Relaxed surfaces of PtCo2Al3 (P-3m1)

Miller indices refer to the conventional cell with roughly a = 4.1 Å, c = 5.1 Å. A slab's termination, or an adsorbate's site, needn't be the most stable one. Unless it was free, the lattice is the bulk crystal's, which may come from another functional.

A (01-12) slab (30 Al, 20 Co and 10 Pt atoms), relaxed in r2SCAN:
60
Lattice="8.2417 0 0 0.0032 8.8674 0 0 0 22.6533" pbc="T T F"
Al 2.003 1.497 7.055
Al 6.124 1.497 7.055
Al 2.012 4.475 7.145
Al 6.133 4.475 7.145
Pt 4.063 0.007 7.225
Pt 8.184 0.007 7.225
Al 2.011 7.311 7.19
Al 6.131 7.311 7.19
Co 4.062 2.932 7.273
Co 8.183 2.932 7.273
Co 4.081 5.916 7.287
Co 8.202 5.916 7.287
Al 4.051 4.461 9.188
Al 8.172 4.461 9.188
Al 4.051 7.383 9.237
Al 8.172 7.383 9.237
Al 4.051 1.413 9.304
Al 8.172 1.413 9.304
Pt 1.993 2.939 9.292
Pt 6.114 2.939 9.292
Co 1.988 5.893 9.307
Co 6.109 5.893 9.307
Co 2.003 8.858 9.29
Co 6.124 8.858 9.29
Al 1.96 1.451 11.327
Al 6.081 1.451 11.327
Co 4.031 2.934 11.343
Co 8.152 2.934 11.343
Pt 4.022 5.885 11.327
Pt 8.143 5.885 11.327
Al 1.96 7.416 11.254
Al 6.081 7.416 11.254
Co 4.013 8.835 11.31
Co 8.134 8.835 11.31
Al 1.963 4.353 11.399
Al 6.084 4.353 11.399
Al 3.989 1.489 13.349
Al 8.11 1.489 13.349
Co 1.935 5.876 13.347
Co 6.056 5.876 13.347
Co 1.92 2.911 13.363
Co 6.04 2.911 13.363
Al 3.992 4.386 13.416
Al 8.113 4.386 13.416
Pt 1.93 8.83 13.361
Pt 6.051 8.83 13.361
Al 3.993 7.309 13.466
Al 8.114 7.309 13.466
Pt 3.977 2.895 15.428
Pt 8.098 2.895 15.428
Co 3.963 5.854 15.366
Co 8.084 5.854 15.366
Co 3.982 8.838 15.38
Co 8.103 8.838 15.38
Al 1.912 4.458 15.463
Al 6.033 4.458 15.463
Al 1.911 7.294 15.509
Al 6.032 7.294 15.509
Al 1.917 1.405 15.598
Al 6.037 1.405 15.598

A (11-20) slab (36 Al, 24 Co and 12 Pt atoms), relaxed in r2SCAN:
72
Lattice="7.1089 0 0 0.2369 10.2009 0 0 0 24.6451" pbc="T T F"
Al 2.386 0.905 7.043
Al 4.841 4.196 7.043
Al 2.505 6.005 7.043
Al 4.959 9.296 7.043
Pt 0 0 7.147
Co 4.745 1.673 7.145
Al 0.059 2.55 7.126
Co 2.482 3.428 7.145
Pt 0.118 5.1 7.147
Co 4.863 6.773 7.145
Al 0.178 7.651 7.126
Co 2.601 8.528 7.145
Pt 3.554 0 9.243
Al 5.947 0.931 9.168
Co 1.227 1.703 9.226
Al 3.614 2.55 9.183
Co 6.001 3.397 9.226
Al 1.28 4.169 9.168
Pt 3.673 5.1 9.243
Al 6.066 6.032 9.168
Co 1.345 6.804 9.226
Al 3.732 7.651 9.183
Co 6.119 8.498 9.226
Al 1.398 9.27 9.168
Pt 0 0 11.271
Al 2.391 0.946 11.29
Co 4.769 1.693 11.28
Al 0.059 2.55 11.284
Co 2.458 3.407 11.28
Al 4.836 4.154 11.29
Pt 0.118 5.1 11.271
Al 2.51 6.047 11.29
Co 4.888 6.793 11.28
Al 0.178 7.651 11.284
Co 2.577 8.508 11.28
Al 4.954 9.255 11.29
Pt 3.554 0 13.374
Al 5.946 0.946 13.355
Co 1.215 1.693 13.365
Al 3.614 2.55 13.361
Co 6.013 3.407 13.365
Al 1.281 4.154 13.355
Pt 3.673 5.1 13.374
Al 6.064 6.047 13.355
Co 1.333 6.793 13.365
Al 3.732 7.651 13.361
Co 6.131 8.508 13.365
Al 1.4 9.255 13.355
Pt 0 0 15.402
Co 4.781 1.703 15.419
Co 2.446 3.397 15.419
Pt 0.118 5.1 15.402
Co 4.9 6.804 15.419
Co 2.565 8.498 15.419
Al 2.393 0.931 15.477
Al 0.059 2.55 15.462
Al 4.834 4.169 15.477
Al 2.511 6.032 15.477
Al 0.178 7.651 15.462
Al 4.953 9.27 15.477
Pt 3.554 0 17.498
Co 1.19 1.673 17.5
Al 3.614 2.55 17.519
Co 6.037 3.428 17.5
Pt 3.673 5.1 17.498
Co 1.309 6.773 17.5
Al 3.732 7.651 17.519
Co 6.155 8.528 17.5
Al 5.941 0.905 17.602
Al 1.286 4.196 17.602
Al 6.059 6.005 17.602
Al 1.405 9.296 17.602

A (0001) slab (18 Al, 12 Co and 6 Pt atoms), relaxed in r2SCAN:
36
Lattice="4.17 0 0 0 7.1089 0 0 0 29.5214" pbc="T T F"
Pt 2.085 3.603 7.368
Al 0 2.345 7.99
Al 2.085 6.022 8.052
Co 0 4.77 8.841
Co 2.085 1.238 8.881
Al 0 0.066 9.534
Al 2.085 3.631 9.729
Co 2.085 6.03 10.536
Co 0 2.44 10.559
Al 2.085 1.278 11.273
Al 0 4.843 11.251
Pt 0 0.114 12.201
Pt 2.085 3.671 12.242
Al 2.085 6.066 13.146
Al 0 2.498 13.154
Co 2.085 1.326 13.913
Co 0 4.883 13.904
Al 0 0.178 14.761
Al 2.085 3.732 14.761
Co 0 2.581 15.618
Co 2.085 6.138 15.608
Al 2.085 1.398 16.376
Al 0 4.966 16.368
Pt 0 0.242 17.32
Pt 2.085 3.794 17.28
Al 2.085 6.186 18.249
Al 0 2.622 18.27
Co 2.085 1.434 18.985
Co 0 5.025 18.963
Al 2.085 3.834 19.792
Al 0 0.289 19.988
Co 2.085 6.227 20.641
Co 0 2.694 20.68
Al 2.085 1.443 21.47
Al 0 5.119 21.532
Pt 2.085 3.862 22.154

A (01-11) slab (24 Al, 16 Co and 8 Pt atoms), relaxed in r2SCAN:
48
Lattice="4.17 0 0 0 12.2997 0 0 0 26.0117" pbc="T T F"
Al 2.085 12.293 7.262
Co 0 1.282 7.732
Co 2.085 7.492 7.828
Al 2.085 2.558 8.097
Al 0 8.785 8.095
Pt 0 3.941 8.637
Pt 2.085 10.125 8.602
Al 2.085 5.323 8.967
Al 0 11.526 8.95
Co 0 6.712 9.503
Co 2.085 0.533 9.664
Al 0 1.886 10.068
Al 2.085 8.068 10.155
Co 2.085 3.227 10.57
Co 0 9.398 10.559
Al 0 4.541 11.05
Al 2.085 10.678 11.084
Pt 2.085 5.947 11.526
Pt 0 12.095 11.538
Al 2.085 1.233 11.999
Al 0 7.385 11.954
Co 0 2.533 12.511
Co 2.085 8.678 12.558
Al 2.085 3.878 13.006
Al 0 10.023 13.005
Co 0 5.223 13.453
Co 2.085 11.368 13.5
Al 0 0.368 14.013
Al 2.085 6.516 14.057
Pt 2.085 1.806 14.474
Pt 0 7.954 14.486
Al 0 3.223 14.927
Al 2.085 9.36 14.961
Co 0 10.674 15.441
Co 2.085 4.503 15.452
Al 0 5.833 15.857
Al 2.085 12.015 15.943
Co 0 1.068 16.347
Co 2.085 7.189 16.508
Al 0 8.578 17.045
Al 2.085 2.376 17.061
Pt 0 3.776 17.409
Pt 2.085 9.96 17.375
Al 2.085 5.116 17.916
Al 0 11.343 17.914
Co 0 6.409 18.183
Co 2.085 0.319 18.279
Al 0 1.608 18.749
